Relaxed point defects in YBiO3 (R3c)

Each is one defect in a periodic cell, named by the atoms that it adds and removes. Nearby atoms may have rearranged, and its site needn't be the most stable one. Unless it was free, the lattice is the bulk crystal's, which may come from another functional.

Bi in place of one O atom (Bi13O35Y12, charge -1), loosely relaxed in r2SCAN:
60
Lattice="6.0547 -6.9914 -5.0092 -3.0274 8.7393 -5.0092 6.0547 6.9914 5.0092" pbc="T T T"
Y 3.225 5.622 -7.227
Bi 2.994 1.806 -6.783
O 6.574 1.558 -5.923
O 3.954 3.908 -5.86
O 4.506 -0.395 -5.816
O 7.433 5.029 -5.802
O 1.397 5.276 -5.597
O 3.808 6.745 -5.492
Y 5.98 3.509 -5.061
Y 0.005 3.554 -5.063
Y 2.975 -1.681 -4.919
Y 2.902 8.649 -4.919
Bi 6.126 0.041 -4.352
Bi 9.001 5.162 -4.181
Bi 2.951 5.302 -4.053
Bi 4.806 -5.129 -3.712
O 8.034 -3.053 -3.452
O 8.546 -0.213 -3.52
O 7.659 3.102 -3.473
O 8.125 7.21 -3.459
O 5.034 2.19 -3.382
O -0.669 5.041 -3.373
O -1.396 8.57 -3.404
O 2.315 -0.132 -3.314
O 1.605 3.304 -3.297
O 5.541 4.998 -3.278
O 1.98 7.286 -3.324
O 2.276 10.179 -3.268
O 4.578 8.524 -3.22
O 4.732 -1.711 -3.108
Y 9.145 1.699 -2.497
Y 3.048 1.769 -2.496
Y -0.068 7.002 -2.525
Y 6.089 7.031 -2.493
Y 2.972 12.169 -2.414
Bi 9.279 -1.546 -1.867
Bi 6.145 3.458 -1.883
Bi 0.013 3.538 -1.841
Bi 3.065 -1.651 -1.694
Bi 3.032 8.727 -1.669
O 10.61 0.138 -1.551
O 7.494 0.944 -1.106
O 1.401 1.536 -0.871
O 3.714 3.269 -0.883
O 9.09 3.306 -0.872
O 1.066 5.659 -0.946
O 4.435 6.79 -0.876
O 4.046 10.729 -0.944
O 4.005 0.453 -0.825
O 7.06 5.732 -0.818
O 6.74 8.529 -0.788
O 3.738 13.499 -0.743
Y 3.055 5.221 -0.072
Bi 2.95 1.835 0.716
Bi 6.038 7.029 0.744
Bi 8.146 2.015 0.771
O 4.675 4.881 1.596
O 5.037 9.281 1.578
O 8.009 4.164 1.805
Y 6.229 6.769 4.812

Bi in place of one O atom (Bi13O35Y12, charge -3), loosely relaxed in r2SCAN:
60
Lattice="6.0547 -6.9914 -5.0092 -3.0274 8.7393 -5.0092 6.0547 6.9914 5.0092" pbc="T T T"
Bi 1.559 3.164 -7.885
Y 3.082 5.583 -7.243
Bi 3.89 2.112 -6.678
O 4.542 -0.367 -5.869
O 6.707 1.473 -5.829
O 4.041 4.238 -5.602
O 3.777 6.889 -5.623
O 1.427 5.437 -5.428
Y 2.994 -1.636 -5.027
Y 6.095 3.514 -4.994
Y 0.123 3.57 -4.989
Y 2.848 8.758 -4.987
Bi 6.094 -0.005 -4.317
Bi 3.136 5.437 -4.004
O 7.798 7.012 -3.977
O -1.35 8.051 -3.652
O 7.934 -3.176 -3.46
O 7.769 3.296 -3.546
O 8.406 -0.316 -3.386
O 5.041 2.222 -3.368
O 2.546 10.252 -3.38
O 4.623 -1.929 -3.302
O 2.34 -0.153 -3.347
O -0.628 4.905 -3.265
O 5.54 5.103 -3.322
O 2.027 7.479 -3.253
O 4.605 8.401 -3.313
O 1.596 3.223 -3.171
Y 9.027 1.717 -2.656
Y 0.075 6.818 -2.529
Y 6.223 7.159 -2.481
Y 3.069 1.767 -2.347
Bi 2.991 -1.661 -1.759
Bi -0.079 3.413 -1.76
Bi 5.99 3.599 -1.81
Bi 3.168 8.766 -1.755
Bi 9.243 -1.602 -1.724
O 10.227 0.293 -1.275
O 7.21 1.326 -1.222
O 4.015 0.165 -1.052
O 3.873 3.464 -1.096
O 3.623 13.741 -1.055
O 9.361 3.331 -1.019
O 4.217 10.934 -0.978
O 7.073 5.795 -0.86
O 1.448 11.865 -0.941
O 1.031 5.584 -0.831
O 4.359 6.763 -0.812
O 1.346 1.513 -0.662
O 6.559 8.48 -0.615
Y 2.965 15.524 -0.075
Y 3.034 5.168 -0.014
Bi 8.454 2.034 0.519
Bi 2.971 12.178 0.66
Bi 6.015 7.012 0.77
Bi 2.599 1.716 1.166
O 7.894 3.998 1.411
O 4.556 4.893 1.647
O 5.003 9.186 1.635
Y 6.017 3.473 2.463

Bi in place of one O atom (Bi13O35Y12, charge +2, atomic moments summing to 0.8 μB), loosely relaxed in r2SCAN:
60
Lattice="6.0547 -6.9914 -5.0092 -3.0274 8.7393 -5.0092 6.0547 6.9914 5.0092" pbc="T T T"
Bi 1.317 3.173 -7.748
Bi 3.51 1.669 -6.486
O 1.382 4.856 -6.072
O 4.169 3.991 -5.959
O 4.436 -0.327 -5.943
O 6.512 1.545 -5.927
O 7.464 5.201 -5.791
O 3.646 6.757 -5.779
Y 6.172 3.565 -5.082
Y 2.841 8.665 -5.06
Y -0.011 3.471 -4.878
Bi 6.17 0.02 -4.334
Bi 3.238 5.195 -4.273
Bi 9.144 5.173 -4.199
O 8.093 -3.166 -3.593
O 8.443 -0.244 -3.481
O 4.948 2.283 -3.454
O 7.755 3.3 -3.492
O 4.687 -1.94 -3.374
O 5.371 5.102 -3.442
O 2.065 7.341 -3.351
O 4.625 8.419 -3.383
O 2.553 10.309 -3.429
O 2.352 -0.236 -3.325
O -0.698 5.009 -3.34
O 8.02 7.87 -3.253
O -1.378 8.553 -3.294
O 1.611 3.344 -3.168
Y 9.099 1.711 -2.589
Y 0.063 6.929 -2.578
Y 6.267 -3.214 -2.484
Y 3.002 1.731 -2.471
Y 6.109 7.008 -2.452
Y 2.962 12.252 -2.388
Bi 6.025 3.389 -1.898
Bi 3.053 -1.751 -1.789
Bi 9.228 -1.577 -1.766
Bi 3.109 8.623 -1.839
Bi 0.005 3.481 -1.701
O 7.074 1.318 -1.362
O 10.171 0.263 -1.053
O 3.877 0.327 -0.862
O 3.788 3.211 -0.851
O 9.327 3.232 -0.898
O 1.055 5.724 -0.884
O 4.412 6.829 -0.891
O 7.069 5.703 -0.831
O 3.78 13.757 -0.787
O 1.331 1.63 -0.743
O 3.984 10.905 -0.7
O 6.76 8.487 -0.647
Y 3.083 5.225 -0.06
Y 3.089 15.646 -0.051
Y 9.074 5.24 -0.003
Bi 8.199 2.011 0.566
Bi 2.998 1.858 0.758
Bi 6.117 6.951 0.763
O 7.98 3.972 1.663
O 4.661 5.014 1.675
O 5.096 9.174 1.776

Bi in place of one O atom (Bi13O35Y12, charge +4, atomic moments summing to 0.8 μB), loosely relaxed in r2SCAN:
60
Lattice="6.0547 -6.9914 -5.0092 -3.0274 8.7393 -5.0092 6.0547 6.9914 5.0092" pbc="T T T"
Bi 1.564 2.783 -7.567
Bi 4.007 1.707 -6.21
O 1.506 4.707 -6.06
O 6.209 1.667 -6.006
O 4.249 4.018 -5.981
O 4.516 -0.433 -5.916
O 7.518 5.285 -5.884
O 3.674 6.777 -5.83
Y 6.25 3.708 -5.05
Y 2.87 8.677 -5.043
Y -0.055 3.556 -4.876
Bi 6.118 -0.144 -4.284
Bi 3.13 5.149 -4.301
O 7.785 7.796 -3.558
O 4.844 -1.958 -3.49
O 8.467 -0.231 -3.458
O 7.794 3.38 -3.501
O 8.258 -3.064 -3.418
O 4.936 2.241 -3.411
O -0.729 5.039 -3.385
O 5.309 5.037 -3.43
O 2.1 7.317 -3.362
O 4.606 8.544 -3.356
O 2.379 10.286 -3.405
O 2.4 -0.301 -3.302
O -1.463 8.484 -3.295
O 1.625 3.324 -3.223
Y 9.112 1.766 -2.715
Y 0.092 6.884 -2.604
Y 6.316 -3.25 -2.469
Y 6.006 6.928 -2.549
Y 3.055 12.23 -2.499
Y 2.975 1.712 -2.434
Bi 5.967 3.385 -1.869
Bi 3.093 8.688 -1.857
Bi 3.064 -1.792 -1.841
Bi 9.242 -1.541 -1.782
Bi -0.016 3.412 -1.709
O 7.183 1.414 -1.209
O 6.62 8.738 -1.057
O 10.138 0.483 -1.003
O 9.523 3.273 -1.002
O 1.106 5.764 -0.874
O 7.057 5.781 -0.876
O 4.422 6.87 -0.857
O 3.919 13.771 -0.932
O 3.85 0.301 -0.8
O 3.801 3.191 -0.797
O 3.964 10.915 -0.763
O 1.261 1.667 -0.719
Y 3.093 5.232 -0.05
Y 9.046 5.218 -0.052
Bi 8.642 1.848 0.393
Bi 6.044 6.908 0.725
Bi 3.062 1.797 0.801
Bi 3.104 12.225 0.761
O 8.091 3.835 1.558
O 4.839 5.204 1.646
O 5.128 9.158 1.697
Y 6.151 6.846 4.879

Bi in place of one O atom (Bi13O35Y12, charge -2, atomic moments summing to 0.8 μB), loosely relaxed in r2SCAN:
60
Lattice="6.0547 -6.9914 -5.0092 -3.0274 8.7393 -5.0092 6.0547 6.9914 5.0092" pbc="T T T"
Bi 1.866 3.328 -8.354
Bi 2.9 1.962 -5.994
O 6.54 1.518 -5.913
O 7.479 4.848 -5.88
O 4.538 -0.439 -5.751
O 4.027 3.981 -5.838
O 1.363 5.347 -5.552
O 3.808 6.744 -5.467
Y -0.009 3.581 -5.071
Y 6.003 3.488 -5.003
Y 2.981 8.674 -4.899
Bi 8.907 5.21 -4.253
Bi 6.038 0.124 -4.245
Bi 2.915 5.363 -3.999
O 7.893 7.074 -3.856
O -1.018 8.412 -3.879
O 8.634 -0.086 -3.562
O 5.029 1.99 -3.497
O 7.957 -2.793 -3.361
O 7.629 3.193 -3.4
O -0.705 5.004 -3.351
O 2.288 -0.121 -3.281
O 1.514 3.295 -3.279
O 5.453 4.977 -3.268
O 1.986 7.311 -3.315
O 2.273 10.15 -3.314
O 4.578 8.469 -3.193
O 4.679 -1.7 -3.098
Y 3.03 1.828 -2.521
Y 9.129 1.812 -2.478
Y -0.078 6.982 -2.51
Y 6.141 7.039 -2.486
Y 2.942 12.16 -2.502
Y 6.189 -3.072 -2.203
Bi 9.209 -1.395 -1.871
Bi 0.035 3.64 -1.76
Bi 2.983 -1.616 -1.678
Bi 6.104 3.646 -1.735
Bi 3.086 8.755 -1.651
O 4.171 10.707 -1.174
O 3.817 3.419 -1.074
O 1.111 5.467 -1.124
O 7.74 0.77 -1.026
O 7.098 5.552 -1.008
O 4.085 0.544 -0.851
O 1.414 1.59 -0.879
O 4.413 6.781 -0.86
O 3.706 13.494 -0.862
O 9.229 3.271 -0.757
O 6.661 8.441 -0.753
Y 3.025 5.195 -0.053
Y 8.989 5.315 0.116
Bi 2.953 1.603 0.711
Bi 8.295 1.987 0.846
Bi 5.778 7.162 0.898
O 4.911 9.189 1.344
O 4.64 4.915 1.594
O 8.026 4.14 1.786
O 4.674 7.244 3.328
Y 6.204 6.741 4.8

Bi in place of one O atom (Bi13O35Y12, charge -4, atomic moments summing to 0.8 μB), loosely relaxed in r2SCAN:
60
Lattice="6.0547 -6.9914 -5.0092 -3.0274 8.7393 -5.0092 6.0547 6.9914 5.0092" pbc="T T T"
Bi 1.611 3.402 -8.399
Y 3.094 5.632 -7.138
Bi 3.723 2.18 -6.783
O 7.428 4.896 -5.883
O 6.702 1.4 -5.816
O 4.632 -0.514 -5.736
O 3.946 4.109 -5.572
O 1.405 5.348 -5.453
O 3.757 6.789 -5.431
Y 0.073 3.552 -5.101
Y 6.03 3.467 -5.002
Y 2.943 -1.609 -4.887
Y 2.884 8.698 -4.833
Bi 8.965 5.204 -4.325
Bi 5.993 0.144 -4.151
Bi 3.017 5.336 -3.918
O 7.95 7.109 -3.831
O -1.12 8.159 -3.82
O 8.564 -0.183 -3.567
O 4.952 1.981 -3.574
O 7.665 3.143 -3.527
O 7.915 -3.015 -3.388
O -0.668 4.936 -3.356
O 2.318 -0.091 -3.253
O 1.556 3.151 -3.27
O 5.579 5.102 -3.345
O 2.044 7.333 -3.205
O 4.567 8.554 -3.174
O 4.62 -1.811 -3.126
O 2.179 10.104 -3.13
Y 9.098 1.774 -2.557
Y 0.038 6.845 -2.471
Y 6.205 7.214 -2.502
Y 2.918 12.16 -2.525
Y 3.111 1.792 -2.318
Bi 9.197 -1.405 -1.838
Bi 0.039 3.521 -1.789
Bi 2.99 -1.589 -1.654
Bi 6.164 3.792 -1.743
O 10.618 0.236 -1.628
Bi 3.082 8.769 -1.589
O 3.981 3.573 -1.24
O 1.176 5.295 -1.167
O 7.637 0.741 -1.139
O 4.157 0.297 -1.025
O 7.076 5.686 -0.963
O 4.136 10.83 -1.042
O 9.039 3.383 -0.944
O 4.433 6.732 -0.864
O 3.59 13.568 -0.937
O 1.388 1.606 -0.713
O 6.672 8.479 -0.718
Y 3.055 5.155 -0.053
Bi 8.076 2.109 0.624
Bi 5.877 7.177 0.795
Bi 2.612 1.746 1.182
O 4.913 9.153 1.343
O 4.559 4.857 1.621
O 7.94 4.188 1.705
Y 6.13 6.774 4.849

Bi in place of one Y atom (Bi13O36Y11, charge +2), loosely relaxed in r2SCAN:
60
Lattice="6.0547 -6.9914 -5.0092 -3.0274 8.7393 -5.0092 6.0547 6.9914 5.0092" pbc="T T T"
Bi 3.035 1.753 -9.9
O 2.494 3.254 -8.419
Bi 3.012 1.74 -6.717
O 4.371 -0.159 -5.873
O 6.664 1.531 -5.899
O 4 3.864 -5.869
O 1.403 5.009 -5.884
O 7.437 5.029 -5.883
O 3.699 6.731 -5.853
Y 6.041 3.49 -5.048
Bi 6.054 0.018 -4.335
Bi 3.009 5.198 -4.331
Bi 9.026 5.196 -4.304
O 4.676 -1.967 -3.359
O 2.395 -0.235 -3.378
O 8.444 -0.222 -3.359
O 5.039 2.202 -3.375
O 1.64 3.247 -3.368
O 7.726 3.282 -3.386
O 5.436 5.027 -3.361
O 2.014 7.44 -3.351
O 8.045 7.523 -3.418
O -1.46 8.448 -3.408
O 2.353 10.316 -3.421
O 8.138 -3.083 -3.321
O -0.662 4.988 -3.326
O 4.643 8.575 -3.343
Y 6.098 -3.48 -2.521
Y 3.042 1.725 -2.533
Y 9.1 1.739 -2.534
Y -0.009 6.951 -2.515
Y 6.011 7.028 -2.533
Bi 3.072 -1.732 -1.853
Bi 6.068 3.537 -1.868
Bi 9.118 -1.761 -1.833
Bi -0.021 3.462 -1.838
Bi 2.992 8.723 -1.839
O 4.055 0.4 -0.88
O 9.725 3.28 -0.869
O 7.062 5.695 -0.912
O 4.379 6.817 -0.88
O 6.733 8.535 -0.882
O 10.286 0.443 -0.831
O 1.305 1.368 -0.836
O 7.557 1.467 -0.833
O 3.588 3.221 -0.832
O 0.971 5.673 -0.844
O 4.038 11.059 -0.842
O 3.579 13.916 -0.816
Y 6.098 -0.031 -0.032
Y 3.009 5.248 -0.022
Y 9.071 5.255 -0.04
Y 6.048 10.493 -0.022
Bi 3.147 1.722 0.71
Bi 9.061 1.842 0.721
Bi 6.048 6.996 0.666
O 8.073 3.893 1.607
O 4.682 5.04 1.61
O 5.042 9.162 1.614
Y 6.043 3.513 2.466

Bi in place of one Y atom (Bi13O36Y11, charge +1, atomic moments summing to 0.9 μB), loosely relaxed in r2SCAN:
60
Lattice="6.0547 -6.9914 -5.0092 -3.0274 8.7393 -5.0092 6.0547 6.9914 5.0092" pbc="T T T"
Bi 3.033 1.749 -9.997
O 2.427 3.251 -8.391
Bi 3.024 1.742 -6.776
O 4.393 -0.195 -5.879
O 6.671 1.533 -5.892
O 4.026 3.907 -5.88
O 1.395 5.005 -5.891
O 7.447 5.029 -5.866
O 3.669 6.755 -5.88
Y 6.05 3.494 -5.037
Bi 6.055 0.007 -4.345
Bi 3.02 5.221 -4.344
O 8.105 -3.078 -3.361
O 4.681 -1.97 -3.38
O 2.392 -0.22 -3.362
O 8.436 -0.227 -3.358
O 5.045 2.193 -3.371
O 1.645 3.273 -3.365
O 7.708 3.265 -3.382
O -0.648 5.014 -3.361
O 5.425 5.03 -3.364
O 2.011 7.43 -3.368
O 8.078 7.467 -3.379
O -1.427 8.506 -3.376
O 4.651 8.536 -3.362
O 2.384 10.292 -3.39
Y 6.078 -3.494 -2.539
Y 3.04 1.743 -2.524
Y 9.086 1.737 -2.525
Y -0.007 6.975 -2.53
Y 6.038 7.009 -2.531
Bi 9.089 -1.763 -1.827
Bi 3.068 -1.743 -1.844
Bi -0.008 3.493 -1.834
Bi 6.06 3.518 -1.849
Bi 3.007 8.725 -1.839
O 4.038 0.424 -0.867
O 9.713 3.272 -0.858
O 0.999 5.682 -0.866
O 7.067 5.69 -0.888
O 4.399 6.798 -0.871
O 6.711 8.527 -0.869
O 10.07 0.411 -0.826
O 7.468 1.521 -0.845
O 1.383 1.57 -0.829
O 3.666 3.264 -0.84
O 4.029 10.948 -0.845
O 3.707 13.749 -0.817
Y 6.066 -0.018 -0.029
Y 9.078 5.247 -0.028
Y 3.022 5.255 -0.019
Y 6.056 10.483 -0.015
Bi 3.108 1.765 0.703
Bi 9.034 1.803 0.704
Bi 6.057 6.993 0.667
Bi 3.016 12.174 0.707
O 8.072 3.92 1.629
O 4.679 5.035 1.642
O 5.048 9.159 1.645
Y 6.052 3.502 2.487
